Relaxed structures: Pmmn Ag3Sn(001) on P42/mnm MgTa2O6(100)

3 cells of Ag3Sn(001) on 2 of MgTa2O6(100), with [100] along [010]; the film is strained by +1.6% and −1.2% in the plane and −0.2% along its normal. The learned potential PET-MAD placed the film on the substrate, for up to three pairs of terminations. DFT then relaxed up to 6 Å on each side of the interface, with the rest of the substrate held and the rest of the film rigid, and the same atoms of each slab alone.

The interface (54 Ag, 16 Mg, 96 O, 18 Sn and 32 Ta atoms), relaxed in r2SCAN+rVV10:
216
Lattice="4.7057 0 0 0 18.3511 0 0 0 48" pbc="T T F"
O 2.829 2.908 6.679
O 2.824 6.266 6.676
O 2.829 12.084 6.679
O 2.824 15.441 6.676
O 3.132 0 6.813
O 3.132 9.175 6.813
Mg 2.354 4.588 7.654
Mg 2.354 13.763 7.654
Ta 2.459 1.528 7.784
Ta 2.459 7.645 7.782
Ta 2.459 10.704 7.784
Ta 2.459 16.821 7.782
O 1.206 9.173 8.4
O 1.206 18.348 8.4
O 1.237 2.949 8.639
O 1.24 6.227 8.643
O 1.237 12.125 8.639
O 1.24 15.403 8.643
O 3.691 1.589 9.193
O 3.742 4.588 9.225
O 3.692 7.586 9.191
O 3.691 10.764 9.193
O 3.742 13.764 9.225
O 3.692 16.761 9.191
Mg 0.037 -0.001 10.07
Ta 0.013 3.071 10.101
Ta 0.014 6.106 10.102
Mg 0.037 9.175 10.07
Ta 0.013 12.246 10.101
Ta 0.014 15.281 10.102
O 0.942 1.605 11.034
O 0.9 4.588 10.99
O 0.941 7.572 11.036
O 0.942 10.781 11.034
O 0.9 13.764 10.99
O 0.941 16.747 11.036
O 3.284 2.977 11.509
O 3.283 6.199 11.509
O 3.284 12.152 11.509
O 3.283 15.375 11.509
O 3.244 0 11.558
O 3.244 9.176 11.558
Ta 2.353 1.539 12.454
Mg 2.353 4.588 12.454
Ta 2.353 7.637 12.454
Ta 2.353 10.714 12.454
Mg 2.353 13.763 12.454
Ta 2.353 16.812 12.454
O 1.456 0 13.351
O 1.403 2.984 13.405
O 1.403 6.192 13.405
O 1.456 9.176 13.351
O 1.403 12.159 13.405
O 1.403 15.367 13.405
O 3.756 1.604 13.857
O 3.809 4.588 13.911
O 3.756 7.572 13.857
O 3.756 10.78 13.857
O 3.809 13.763 13.911
O 3.756 16.747 13.857
Mg 0 0 14.807
Ta 0 3.049 14.807
Ta 0 6.127 14.807
Mg 0 9.176 14.807
Ta 0 12.225 14.807
Ta 0 15.302 14.807
O 0.897 4.588 15.704
O 0.897 13.763 15.704
O 0.95 1.604 15.757
O 0.95 7.572 15.757
O 0.95 10.78 15.757
O 0.95 16.747 15.757
O 3.303 2.984 16.21
O 3.303 6.192 16.21
O 3.303 12.159 16.21
O 3.303 15.367 16.21
O 3.25 0 16.263
O 3.25 9.176 16.263
Ta 2.353 1.539 17.16
Mg 2.353 4.588 17.16
Ta 2.353 7.637 17.16
Ta 2.353 10.714 17.16
Mg 2.353 13.763 17.16
Ta 2.353 16.812 17.16
O 1.456 0 18.057
O 1.403 2.984 18.11
O 1.403 6.192 18.11
O 1.456 9.176 18.057
O 1.403 12.159 18.11
O 1.403 15.367 18.11
O 3.756 1.604 18.563
O 3.809 4.588 18.616
O 3.756 7.572 18.563
O 3.756 10.78 18.563
O 3.809 13.763 18.616
O 3.756 16.747 18.563
Mg 0 0 19.513
Ta 0 3.049 19.513
Ta 0 6.127 19.513
Mg 0 9.176 19.513
Ta 0 12.225 19.513
Ta 0 15.302 19.513
O 0.886 4.588 20.427
O 0.889 13.763 20.424
O 0.935 1.606 20.472
O 0.935 7.57 20.472
O 0.942 10.786 20.476
O 0.942 16.741 20.476
O 3.3 2.974 20.968
O 3.3 6.202 20.968
O 3.259 9.178 21.017
O 3.307 12.147 20.974
O 3.307 15.38 20.974
O 3.259 18.349 21.017
Ta 2.348 1.527 21.865
Mg 2.371 4.588 21.89
Ta 2.348 7.649 21.865
Ta 2.351 10.694 21.866
Mg 2.372 13.764 21.867
Ta 2.351 16.833 21.866
O 1.313 2.999 22.799
O 1.313 6.177 22.799
O 1.39 9.179 22.765
O 1.315 12.185 22.8
O 1.315 15.342 22.8
O 1.39 18.348 22.765
O 3.587 1.634 23.38
O 3.587 7.542 23.38
O 3.588 10.814 23.403
O 3.588 16.713 23.403
O 3.593 13.764 23.523
O 3.574 4.588 23.559
Ta 0.066 3.04 24.187
Ta 0.066 6.136 24.187
Ta 0.065 12.23 24.175
Ta 0.065 15.298 24.175
Mg 4.691 0.011 24.263
Mg 4.691 9.166 24.263
O 0.765 4.588 25.186
O 0.746 13.764 25.183
O 0.552 1.666 25.302
O 0.553 7.51 25.302
O 0.59 10.839 25.31
O 0.59 16.688 25.309
Sn 0.935 10.726 27.563
Sn 0.935 16.803 27.563
Ag 0.931 1.512 27.676
Sn 0.947 4.589 27.694
Ag 0.93 7.667 27.676
Ag 0.933 13.764 27.712
Ag 3.281 3.098 28.331
Ag 3.281 6.081 28.33
Ag 3.277 9.253 28.318
Ag 3.279 12.201 28.301
Ag 3.279 15.328 28.301
Ag 3.277 18.276 28.318
Ag 0.902 3.038 30.139
Ag 0.903 6.141 30.139
Ag 0.9 9.192 30.111
Ag 0.897 12.228 30.13
Ag 0.897 15.302 30.13
Ag 0.9 18.338 30.111
Sn 3.251 1.506 30.855
Ag 3.249 4.589 30.912
Sn 3.251 7.672 30.854
Ag 3.246 10.717 30.913
Sn 3.245 13.765 30.851
Ag 3.246 16.812 30.913
Ag 0.893 1.531 32.692
Sn 0.893 4.589 32.67
Ag 0.893 7.648 32.692
Sn 0.893 10.706 32.67
Ag 0.893 13.765 32.692
Sn 0.893 16.823 32.67
Ag 3.245 -0.001 33.532
Ag 3.246 3.063 33.533
Ag 3.245 6.116 33.532
Ag 3.246 9.18 33.533
Ag 3.245 12.233 33.532
Ag 3.246 15.297 33.533
Ag 0.893 0.004 35.218
Ag 0.893 3.058 35.218
Ag 0.893 6.121 35.218
Ag 0.893 9.175 35.218
Ag 0.893 12.238 35.218
Ag 0.893 15.292 35.218
Sn 3.246 1.531 36.081
Ag 3.246 4.59 36.059
Sn 3.246 7.648 36.081
Ag 3.246 10.707 36.059
Sn 3.246 13.765 36.081
Ag 3.246 16.824 36.059
Sn 0.893 4.589 37.817
Sn 0.893 10.706 37.817
Sn 0.893 16.823 37.817
Ag 0.891 1.53 37.863
Ag 0.891 7.647 37.863
Ag 0.891 13.764 37.863
Ag 3.246 0.033 38.656
Ag 3.248 3.027 38.656
Ag 3.246 6.15 38.656
Ag 3.248 9.144 38.656
Ag 3.246 12.267 38.656
Ag 3.248 15.261 38.656
Ag 0.894 0.043 40.41
Ag 0.896 3.02 40.411
Ag 0.894 6.16 40.41
Ag 0.896 9.137 40.411
Ag 0.894 12.277 40.41
Ag 0.896 15.254 40.411
Ag 3.248 4.589 41.035
Ag 3.248 10.706 41.035
Ag 3.248 16.823 41.035
Sn 3.246 1.534 41.285
Sn 3.246 7.651 41.285
Sn 3.246 13.768 41.285

The strained slab of Pmmn Ag3Sn(001) alone (54 Ag and 18 Sn atoms), relaxed in r2SCAN+rVV10:
72
Lattice="4.7057 0 0 0 18.3511 0 0 0 26.88" pbc="T T F"
Sn 0.887 4.593 6.529
Sn 0.887 10.71 6.526
Sn 0.887 16.826 6.526
Ag 0.886 1.535 6.81
Ag 0.886 7.652 6.809
Ag 0.886 13.768 6.808
Ag 3.239 3.118 7.421
Ag 3.239 6.069 7.42
Ag 3.239 9.235 7.419
Ag 3.239 12.186 7.42
Ag 3.239 15.351 7.42
Ag 3.239 18.301 7.419
Ag 0.886 3.108 9.161
Ag 0.886 6.079 9.16
Ag 0.886 9.226 9.159
Ag 0.886 12.196 9.159
Ag 0.886 15.342 9.159
Ag 0.886 18.312 9.159
Sn 3.238 1.534 9.937
Sn 3.238 7.653 9.937
Sn 3.238 13.769 9.937
Ag 3.238 4.594 9.975
Ag 3.238 10.711 9.975
Ag 3.238 16.827 9.975
Sn 0.885 4.595 11.734
Sn 0.885 10.712 11.734
Sn 0.885 16.829 11.734
Ag 0.885 1.536 11.755
Ag 0.885 7.654 11.755
Ag 0.885 13.771 11.755
Ag 3.237 0.004 12.595
Ag 3.238 3.068 12.596
Ag 3.237 6.122 12.595
Ag 3.238 9.185 12.596
Ag 3.237 12.239 12.595
Ag 3.238 15.302 12.596
Ag 0.885 0.01 14.282
Ag 0.885 3.063 14.282
Ag 0.885 6.127 14.282
Ag 0.885 9.18 14.282
Ag 0.885 12.244 14.282
Ag 0.885 15.297 14.282
Sn 3.237 1.536 15.144
Ag 3.238 4.595 15.122
Sn 3.237 7.654 15.144
Ag 3.238 10.712 15.122
Sn 3.237 13.771 15.144
Ag 3.238 16.829 15.122
Ag 0.883 1.536 16.926
Sn 0.884 4.594 16.881
Ag 0.883 7.653 16.926
Sn 0.884 10.711 16.881
Ag 0.883 13.77 16.926
Sn 0.884 16.828 16.881
Ag 3.238 0.038 17.72
Ag 3.239 3.032 17.72
Ag 3.238 6.155 17.72
Ag 3.239 9.149 17.72
Ag 3.238 12.272 17.72
Ag 3.239 15.267 17.72
Ag 0.886 0.048 19.473
Ag 0.888 3.025 19.474
Ag 0.886 6.165 19.473
Ag 0.888 9.142 19.474
Ag 0.886 12.282 19.473
Ag 0.888 15.259 19.474
Ag 3.239 4.594 20.099
Ag 3.239 10.711 20.099
Ag 3.239 16.828 20.099
Sn 3.238 1.54 20.349
Sn 3.238 7.657 20.349
Sn 3.238 13.774 20.349
